Relaxed structures: P6222 TaGe2(10-10) on Fm-3m Cu(111)

2 cells of TaGe2(10-10) on 12 of Cu(111), with [1-210] along [10-1]; the film is strained by +2.0% and −2.6% in the plane and +0.8% along its normal. The learned potential PET-MAD placed the film on the substrate, for up to three pairs of terminations. DFT then relaxed up to 6 Å on each side of the interface, with the rest of the substrate held and the rest of the film rigid, and the same atoms of each slab alone.

The interface (72 Cu, 36 Ge and 18 Ta atoms), relaxed in r2SCAN+rVV10:
126
Lattice="-5.0479 0 0 0 -13.1148 0 0 0 38.4" pbc="T T F"
Cu -3.785 -12.391 7.175
Cu -1.261 -12.391 7.175
Cu -5.047 -10.205 7.175
Cu -2.523 -10.205 7.175
Cu -3.785 -8.019 7.175
Cu -1.261 -8.019 7.175
Cu -5.047 -5.834 7.175
Cu -2.523 -5.834 7.175
Cu -3.785 -3.648 7.175
Cu -1.261 -3.648 7.175
Cu -5.047 -1.462 7.175
Cu -2.523 -1.462 7.175
Cu -2.524 -11.663 9.202
Cu 0 -11.663 9.202
Cu -3.786 -9.477 9.202
Cu -1.262 -9.477 9.202
Cu -2.524 -7.291 9.202
Cu 0 -7.291 9.202
Cu -3.786 -5.106 9.202
Cu -1.262 -5.106 9.202
Cu -2.524 -2.92 9.202
Cu 0 -2.92 9.202
Cu -3.786 -0.734 9.202
Cu -1.262 -0.734 9.202
Cu -5.043 -13.113 11.235
Cu -2.519 -13.113 11.235
Cu -3.781 -10.927 11.235
Cu -1.257 -10.927 11.235
Cu -5.043 -8.741 11.235
Cu -2.519 -8.741 11.235
Cu -3.781 -6.555 11.235
Cu -1.257 -6.555 11.235
Cu -5.043 -4.369 11.235
Cu -2.519 -4.369 11.235
Cu -3.781 -2.184 11.235
Cu -1.257 -2.184 11.235
Cu -3.79 -12.387 13.296
Cu -1.261 -12.384 13.298
Cu -5.045 -10.202 13.295
Cu -2.526 -10.202 13.299
Cu -3.783 -8.033 13.272
Cu -1.265 -8.003 13.269
Cu -5.039 -5.821 13.286
Cu -2.526 -5.827 13.291
Cu -3.784 -3.638 13.307
Cu -1.26 -3.63 13.296
Cu -2.523 -1.46 13.285
Cu 0 -1.456 13.286
Cu -2.546 -11.674 15.341
Cu -1.265 -9.441 15.311
Cu -5.021 -7.311 15.295
Cu -2.573 -7.322 15.332
Cu -1.257 -5.1 15.304
Cu -3.777 -0.761 15.336
Cu -1.272 -0.756 15.341
Cu -5.044 -11.672 15.375
Cu -3.791 -9.52 15.4
Cu -3.775 -5.125 15.381
Cu -5.04 -2.91 15.368
Cu -2.53 -2.927 15.388
Cu -1.279 -6.635 17.204
Cu -1.301 -10.86 17.291
Cu -5.034 -0.055 17.349
Cu -5.046 -8.751 17.395
Cu -2.558 -8.733 17.427
Cu -5.039 -4.372 17.365
Cu -2.496 -4.413 17.433
Cu -2.527 0 17.384
Cu -3.777 -2.221 17.489
Cu -1.271 -2.189 17.463
Cu -3.826 -10.994 17.642
Cu -3.821 -6.533 17.633
Ta -1.09 -12.16 19.471
Ta -1.075 -5.606 19.466
Ge -2.084 -9.78 19.603
Ge -2.183 -3.26 19.644
Ge -4.999 -1.378 19.63
Ge -4.97 -7.922 19.7
Ge -3.606 -12.169 20.147
Ge -3.599 -5.575 20.194
Ta -4.893 -10.02 21.295
Ta -2.3 -7.742 21.274
Ta -4.912 -3.462 21.276
Ta -2.298 -1.19 21.267
Ge -1.078 -12.162 22.146
Ge -1.081 -5.604 22.151
Ge -2.356 -9.996 22.628
Ge -2.356 -3.432 22.646
Ge -4.851 -1.213 22.637
Ge -4.856 -7.773 22.658
Ta -3.605 -12.162 23.499
Ta -3.607 -5.601 23.498
Ge -4.905 -9.953 24.11
Ge -2.301 -7.816 24.099
Ge -4.908 -3.392 24.104
Ge -2.301 -1.256 24.103
Ge -1.081 -12.16 24.832
Ge -1.081 -5.602 24.832
Ta -2.343 -9.977 25.571
Ta -4.869 -7.784 25.567
Ta -2.343 -3.42 25.571
Ta -4.869 -1.227 25.567
Ge -3.607 -12.159 26.342
Ge -3.607 -5.602 26.342
Ge -4.847 -9.954 27.044
Ge -2.356 -7.803 27.036
Ge -4.847 -3.397 27.044
Ge -2.356 -1.246 27.036
Ta -1.083 -12.158 27.678
Ta -1.083 -5.601 27.678
Ge -2.383 -10.021 28.476
Ge -4.819 -7.733 28.48
Ge -2.383 -3.464 28.476
Ge -4.819 -1.176 28.48
Ge -3.601 -12.154 29.443
Ge -3.601 -5.597 29.443
Ta -4.946 -9.979 29.81
Ta -2.265 -7.775 29.801
Ta -4.946 -3.422 29.81
Ta -2.265 -1.218 29.801
Ge -1.079 -12.159 30.638
Ge -1.079 -5.602 30.638
Ge -2.591 -10.003 31.313
Ge -4.603 -7.741 31.321
Ge -2.591 -3.446 31.313
Ge -4.603 -1.184 31.321

The strained slab of P6222 TaGe2(10-10) alone (36 Ge and 18 Ta atoms), relaxed in r2SCAN+rVV10:
54
Lattice="-5.0479 0 0 0 -13.1148 0 0 0 25.6" pbc="T T F"
Ta -1.107 -12.183 6.912
Ta -1.107 -5.625 6.912
Ge -2.153 -9.836 6.987
Ge -0.057 -7.97 6.989
Ge -2.153 -3.279 6.987
Ge -0.057 -1.413 6.989
Ge -3.631 -12.182 7.782
Ge -3.631 -5.625 7.782
Ta -4.917 -10.039 8.639
Ta -2.345 -7.769 8.638
Ta -4.917 -3.482 8.639
Ta -2.345 -1.211 8.638
Ge -1.107 -12.183 9.524
Ge -1.107 -5.625 9.524
Ge -2.359 -10.007 10.006
Ge -4.903 -7.801 10.007
Ge -2.359 -3.449 10.006
Ge -4.903 -1.244 10.007
Ta -3.632 -12.182 10.813
Ta -3.632 -5.625 10.813
Ge -4.927 -9.977 11.475
Ge -2.336 -7.831 11.473
Ge -4.927 -3.42 11.475
Ge -2.336 -1.273 11.473
Ge -1.107 -12.182 12.201
Ge -1.107 -5.625 12.201
Ta -2.369 -10 12.94
Ta -4.895 -7.807 12.936
Ta -2.369 -3.442 12.94
Ta -4.895 -1.25 12.936
Ge -3.633 -12.181 13.71
Ge -3.633 -5.624 13.71
Ge -4.873 -9.977 14.413
Ge -2.382 -7.826 14.405
Ge -4.873 -3.419 14.413
Ge -2.382 -1.268 14.405
Ta -1.109 -12.181 15.047
Ta -1.109 -5.623 15.047
Ge -2.409 -10.044 15.844
Ge -4.845 -7.756 15.848
Ge -2.409 -3.486 15.844
Ge -4.845 -1.198 15.848
Ge -3.627 -12.177 16.812
Ge -3.627 -5.619 16.812
Ta -4.972 -10.001 17.178
Ta -2.291 -7.798 17.169
Ta -4.972 -3.444 17.178
Ta -2.291 -1.24 17.169
Ge -1.105 -12.182 18.007
Ge -1.105 -5.624 18.007
Ge -2.618 -10.025 18.682
Ge -4.629 -7.764 18.69
Ge -2.618 -3.468 18.682
Ge -4.629 -1.206 18.69

The interface (72 Cu, 36 Ge and 18 Ta atoms), relaxed in r2SCAN+rVV10:
126
Lattice="-5.0479 0 0 0 -13.1148 0 0 0 38.4" pbc="T T F"
Cu -3.785 -12.391 7.341
Cu -1.261 -12.391 7.341
Cu -5.047 -10.205 7.341
Cu -2.523 -10.205 7.341
Cu -3.785 -8.019 7.341
Cu -1.261 -8.019 7.341
Cu -5.047 -5.834 7.341
Cu -2.523 -5.834 7.341
Cu -3.785 -3.648 7.341
Cu -1.261 -3.648 7.341
Cu -5.047 -1.462 7.341
Cu -2.523 -1.462 7.341
Cu -2.524 -11.663 9.369
Cu 0 -11.663 9.369
Cu -3.786 -9.477 9.369
Cu -1.262 -9.477 9.369
Cu -2.524 -7.291 9.369
Cu 0 -7.291 9.369
Cu -3.786 -5.106 9.369
Cu -1.262 -5.106 9.369
Cu -2.524 -2.92 9.369
Cu 0 -2.92 9.369
Cu -3.786 -0.734 9.369
Cu -1.262 -0.734 9.369
Cu -5.043 -13.113 11.402
Cu -2.519 -13.113 11.402
Cu -3.781 -10.927 11.402
Cu -1.257 -10.927 11.402
Cu -5.043 -8.741 11.402
Cu -2.519 -8.741 11.402
Cu -3.781 -6.555 11.402
Cu -1.257 -6.555 11.402
Cu -5.043 -4.369 11.402
Cu -2.519 -4.369 11.402
Cu -3.781 -2.184 11.402
Cu -1.257 -2.184 11.402
Cu -3.785 -3.635 13.426
Cu -2.534 -1.446 13.441
Cu -0.012 -1.446 13.446
Cu -3.793 -12.383 13.452
Cu -1.264 -12.358 13.452
Cu -5.03 -10.183 13.473
Cu -2.516 -10.19 13.464
Cu -3.761 -8.006 13.485
Cu -1.244 -8.005 13.457
Cu -5.035 -5.821 13.461
Cu -2.508 -5.832 13.481
Cu -1.262 -3.659 13.451
Cu -2.583 -11.666 15.503
Cu -0.002 -11.641 15.526
Cu -1.266 -9.463 15.504
Cu -5.015 -7.269 15.511
Cu -3.755 -5.067 15.49
Cu -2.517 -2.926 15.464
Cu -0.009 -2.921 15.462
Cu -3.819 -0.738 15.504
Cu -1.304 -0.694 15.478
Cu -3.742 -9.479 15.581
Cu -2.453 -7.309 15.572
Cu -1.231 -5.136 15.578
Cu -1.383 -10.977 17.449
Cu -0.091 -13.098 17.542
Cu -0.039 -8.737 17.482
Cu -3.702 -6.464 17.459
Cu -3.757 -2.24 17.463
Cu -1.277 -2.107 17.452
Cu -2.613 -13.111 17.606
Cu -4.961 -4.347 17.574
Cu -2.449 -4.348 17.608
Cu -3.895 -10.903 17.785
Cu -1.177 -6.565 17.805
Cu -2.555 -8.728 17.859
Ge -4.106 -1.017 19.447
Ge -0.979 -9.879 19.466
Ge -4.17 -7.571 19.457
Ge -1.037 -3.321 19.454
Ge -2.554 -11.954 19.816
Ge -2.595 -5.492 19.819
Ta -3.727 -9.814 20.831
Ta -1.42 -7.629 20.832
Ta -3.751 -3.283 20.811
Ta -1.392 -1.049 20.81
Ge -0.036 -12.001 21.507
Ge -0.062 -5.444 21.51
Ge -1.279 -3.272 22.246
Ge -3.868 -1.058 22.243
Ge -1.266 -9.841 22.276
Ge -3.879 -7.603 22.274
Ta -2.577 -12.003 22.996
Ta -2.569 -5.441 22.997
Ge -3.858 -9.813 23.662
Ge -1.289 -7.63 23.662
Ge -3.862 -3.254 23.654
Ge -1.283 -1.075 23.653
Ge -0.048 -12.003 24.346
Ge -0.05 -5.44 24.347
Ta -1.31 -9.818 25.11
Ta -3.836 -7.625 25.107
Ta -1.31 -3.261 25.11
Ta -3.836 -1.068 25.107
Ge -2.573 -11.999 25.844
Ge -2.573 -5.441 25.844
Ge -3.817 -9.787 26.567
Ge -1.327 -7.653 26.565
Ge -3.817 -3.23 26.567
Ge -1.327 -1.096 26.565
Ta -0.049 -12 27.258
Ta -0.049 -5.443 27.258
Ge -1.292 -9.826 28.055
Ge -3.85 -7.615 28.055
Ge -1.292 -3.268 28.055
Ge -3.85 -1.058 28.055
Ge -2.57 -11.997 28.531
Ge -2.57 -5.439 28.531
Ta -3.794 -9.843 29.399
Ta -1.351 -7.593 29.395
Ta -3.794 -3.286 29.399
Ta -1.351 -1.035 29.395
Ge -0.042 -11.999 30.31
Ge -0.042 -5.442 30.31
Ge -1.466 -9.649 31.036
Ge -1.466 -3.092 31.036
Ta -2.569 -12.002 31.146
Ge -3.651 -7.807 31.051
Ta -2.569 -5.445 31.146
Ge -3.651 -1.25 31.051

The strained slab of P6222 TaGe2(10-10) alone (36 Ge and 18 Ta atoms), relaxed in r2SCAN+rVV10:
54
Lattice="-5.0479 0 0 0 -13.1148 0 0 0 25.6" pbc="T T F"
Ge -1.002 -9.813 6.888
Ge -4.149 -7.622 6.89
Ge -1 -3.255 6.886
Ge -4.149 -1.065 6.891
Ge -2.575 -11.996 7.531
Ge -2.575 -5.439 7.53
Ta -3.723 -9.809 8.414
Ta -1.429 -7.626 8.414
Ta -3.723 -3.252 8.415
Ta -1.429 -1.069 8.414
Ge -0.051 -11.997 8.909
Ge -0.051 -5.439 8.908
Ge -1.258 -9.861 9.753
Ge -3.893 -7.574 9.754
Ge -1.258 -3.304 9.753
Ge -3.893 -1.017 9.754
Ta -2.576 -11.996 10.554
Ta -2.575 -5.439 10.554
Ge -3.867 -9.799 11.187
Ge -1.284 -7.637 11.187
Ge -3.867 -3.241 11.188
Ge -1.284 -1.08 11.187
Ge -0.052 -11.996 11.885
Ge -0.052 -5.439 11.885
Ta -1.312 -9.814 12.661
Ta -3.839 -7.621 12.657
Ta -1.312 -3.257 12.661
Ta -3.839 -1.064 12.657
Ge -2.575 -11.995 13.395
Ge -2.575 -5.437 13.395
Ge -3.82 -9.784 14.118
Ge -1.329 -7.649 14.115
Ge -3.82 -3.226 14.118
Ge -1.329 -1.092 14.115
Ta -0.052 -11.996 14.809
Ta -0.052 -5.439 14.809
Ge -1.295 -9.822 15.606
Ge -3.853 -7.611 15.606
Ge -1.295 -3.264 15.606
Ge -3.853 -1.054 15.606
Ge -2.573 -11.993 16.082
Ge -2.573 -5.435 16.082
Ta -1.354 -7.589 16.945
Ta -1.354 -1.031 16.945
Ta -3.797 -9.839 16.95
Ta -3.797 -3.282 16.95
Ge -0.045 -11.995 17.861
Ge -0.045 -5.438 17.861
Ge -1.468 -9.645 18.587
Ge -3.654 -7.803 18.602
Ge -1.468 -3.088 18.587
Ge -3.654 -1.246 18.602
Ta -2.572 -11.998 18.697
Ta -2.572 -5.441 18.697
